Relaxed structures: Pm-3m PdCu3(111) on Fd-3m LiZn(111)

3 cells of PdCu3(111) on 4 of LiZn(111), with [11-2] along [10-1]; the film is strained by −4.3% and −4.3% in the plane and +2.9% along its normal. The learned potential PET-MAD placed the film on the substrate, for up to three pairs of terminations. DFT then relaxed up to 6 Å on each side of the interface, with the rest of the substrate held and the rest of the film rigid, and the same atoms of each slab alone.

The interface (54 Cu, 32 Li, 18 Pd and 32 Zn atoms), relaxed in r2SCAN+rVV10:
136
Lattice="8.5933 0 0 -4.2967 7.442 0 0 0 38.4" pbc="T T F"
Li 0 0.005 6.545
Li 4.297 0.005 6.545
Li -2.148 3.726 6.545
Li 2.148 3.726 6.545
Zn 2.147 1.242 7.74
Zn 6.443 1.242 7.74
Zn -0.002 4.963 7.74
Zn 4.295 4.963 7.74
Zn -0.001 2.482 8.209
Zn 4.296 2.482 8.209
Zn -2.149 6.203 8.209
Zn 2.148 6.203 8.209
Li 0.002 0.002 9.214
Li 4.298 0.002 9.214
Li -2.147 3.722 9.214
Li 2.15 3.722 9.214
Li 2.15 1.242 10.224
Li 6.447 1.242 10.224
Li 0.002 4.963 10.224
Li 4.298 4.963 10.224
Zn 0 2.482 10.933
Zn 4.297 2.482 10.933
Zn -2.148 6.203 10.933
Zn 2.148 6.203 10.933
Zn 0 0 11.837
Zn 4.297 0 11.837
Zn -2.148 3.721 11.837
Zn 2.148 3.721 11.837
Li 2.148 1.24 12.714
Li 6.445 1.24 12.714
Li 0 4.961 12.714
Li 4.297 4.961 12.714
Li 0 2.481 13.591
Li 4.297 2.481 13.591
Li -2.148 6.202 13.591
Li 2.148 6.202 13.591
Zn 0 0 14.468
Zn 4.297 0 14.468
Zn -2.148 3.721 14.468
Zn 2.148 3.721 14.468
Zn 4.251 4.997 15.34
Zn 2.105 1.279 15.37
Zn 6.4 1.268 15.373
Zn -0.058 4.988 15.376
Li 4.265 2.506 16.313
Li -2.184 6.235 16.322
Li 2.112 6.23 16.314
Li -0.033 2.506 16.384
Li -0.006 0.013 16.924
Li 4.279 0.02 16.943
Li 2.13 3.75 16.925
Li 6.421 3.732 16.925
Zn 6.48 1.234 18.087
Zn 2.157 1.262 18.094
Zn 0.005 4.953 18.102
Zn 4.31 4.971 18.064
Zn 4.267 2.5 18.895
Zn -2.148 6.219 18.905
Zn 2.133 6.24 18.888
Zn -0.013 2.501 19.001
Li 0.043 0.015 19.209
Li 6.404 3.693 19.202
Li 2.118 3.794 19.21
Li 4.29 0.027 19.252
Cu 2.813 0.002 21.148
Pd 7.107 0.023 21.063
Pd 2.83 2.451 21.052
Cu 4.96 3.737 21.136
Pd -1.433 4.98 21.062
Cu 2.861 4.983 21.15
Cu 0.703 6.189 21.146
Cu 4.985 6.178 21.142
Cu 0.679 1.269 21.181
Cu 4.991 1.267 21.163
Cu 7.152 2.48 21.17
Cu 0.671 3.711 21.173
Cu 3.546 1.233 23.308
Cu 7.838 1.23 23.309
Cu 1.405 2.475 23.314
Pd 5.696 2.485 23.322
Cu -0.753 3.723 23.312
Cu 3.541 3.707 23.269
Pd 1.403 4.953 23.319
Cu 5.707 4.955 23.281
Cu -0.747 6.199 23.301
Cu 3.541 6.208 23.285
Pd -2.903 7.436 23.319
Cu 1.396 7.439 23.311
Pd 4.252 4.938 25.45
Cu 2.103 1.218 25.48
Cu 6.399 1.221 25.479
Pd -0.045 2.459 25.482
Cu 4.248 2.46 25.479
Cu 2.107 3.698 25.484
Cu 6.401 3.702 25.489
Cu -0.043 4.941 25.477
Cu -2.191 6.176 25.478
Cu 2.107 6.184 25.483
Pd -0.046 7.419 25.485
Cu 4.25 7.42 25.483
Cu 0.663 1.205 27.65
Cu 4.96 1.205 27.65
Cu 7.106 2.445 27.649
Cu 0.663 3.686 27.65
Cu 4.96 3.686 27.65
Cu 2.809 4.926 27.649
Cu 0.663 6.167 27.65
Cu 4.96 6.166 27.65
Cu -1.487 7.407 27.649
Pd 2.813 2.445 27.663
Pd -1.484 4.926 27.663
Pd 2.813 7.407 27.663
Cu 3.529 1.202 29.808
Cu 7.825 1.209 29.807
Cu 1.371 2.446 29.808
Pd 5.675 2.446 29.797
Cu -0.768 3.682 29.808
Cu 3.528 3.689 29.807
Pd 1.378 4.927 29.797
Cu 5.667 4.926 29.808
Cu -0.768 6.17 29.807
Cu 3.529 6.163 29.808
Pd -2.918 7.407 29.797
Cu 1.371 7.407 29.808
Cu 2.1 1.215 31.943
Cu 6.397 1.192 31.944
Cu 4.227 2.444 31.943
Cu 2.101 3.673 31.944
Cu 6.396 3.696 31.943
Cu -0.069 4.925 31.943
Cu -2.196 6.154 31.944
Cu 2.1 6.176 31.943
Cu 4.227 7.406 31.943
Pd -0.055 2.444 31.989
Pd 4.242 4.925 31.989
Pd -0.055 7.406 31.989

The strained slab of Pm-3m PdCu3(111) alone (54 Cu and 18 Pd atoms), relaxed in r2SCAN+rVV10:
72
Lattice="8.5933 0 0 -4.2967 7.442 0 0 0 24" pbc="T T F"
Pd 7.142 0.024 6.545
Pd 2.846 2.505 6.545
Pd -1.451 4.986 6.545
Cu 2.861 0.025 6.595
Cu 0.69 1.278 6.595
Cu 4.987 1.252 6.595
Cu -1.436 2.505 6.595
Cu 0.691 3.733 6.595
Cu 4.987 3.758 6.595
Cu 2.861 4.986 6.595
Cu 0.69 6.239 6.595
Cu 4.987 6.214 6.595
Cu 5.711 0.022 8.735
Cu 3.559 1.265 8.735
Cu 7.854 1.258 8.732
Cu 1.415 2.503 8.735
Cu -0.738 3.746 8.735
Cu 3.557 3.739 8.732
Cu 5.711 4.984 8.735
Cu -0.739 6.219 8.732
Cu 3.559 6.226 8.735
Pd 1.412 0.022 8.756
Pd 5.709 2.503 8.756
Pd 1.412 4.984 8.756
Pd 4.268 0.011 10.902
Cu 8.565 0.011 10.912
Cu 2.121 1.253 10.914
Cu 6.417 1.251 10.913
Pd -0.028 2.492 10.902
Cu 4.268 2.491 10.912
Cu 2.12 3.732 10.913
Cu 6.418 3.734 10.914
Cu -0.029 4.972 10.912
Pd 4.268 4.972 10.902
Cu -2.177 6.212 10.913
Cu 2.121 6.214 10.914
Cu 2.831 0.007 13.071
Pd 7.131 0.007 13.084
Cu 0.685 1.248 13.072
Cu 4.981 1.248 13.072
Pd 2.834 2.488 13.084
Cu 7.128 2.488 13.071
Cu 0.685 3.728 13.072
Cu 4.982 3.729 13.072
Pd -1.462 4.969 13.084
Cu 2.831 4.969 13.071
Cu 0.685 6.209 13.072
Cu 4.981 6.209 13.072
Pd 1.4 0.008 15.218
Cu 5.689 0.008 15.23
Cu 3.55 1.244 15.23
Cu 7.847 1.252 15.229
Cu 1.392 2.488 15.23
Pd 5.697 2.489 15.218
Cu -0.746 3.725 15.23
Cu 3.55 3.732 15.229
Pd 1.4 4.969 15.218
Cu 5.689 4.969 15.23
Cu -0.747 6.213 15.229
Cu 3.55 6.205 15.23
Pd 4.264 0.006 17.411
Cu 8.546 0.006 17.364
Cu 6.419 1.235 17.366
Cu 2.121 1.258 17.365
Pd -0.033 2.487 17.411
Cu 4.249 2.487 17.364
Cu 2.123 3.716 17.366
Cu 6.418 3.739 17.365
Cu -0.048 4.968 17.364
Pd 4.264 4.968 17.411
Cu -2.174 6.196 17.366
Cu 2.121 6.219 17.365
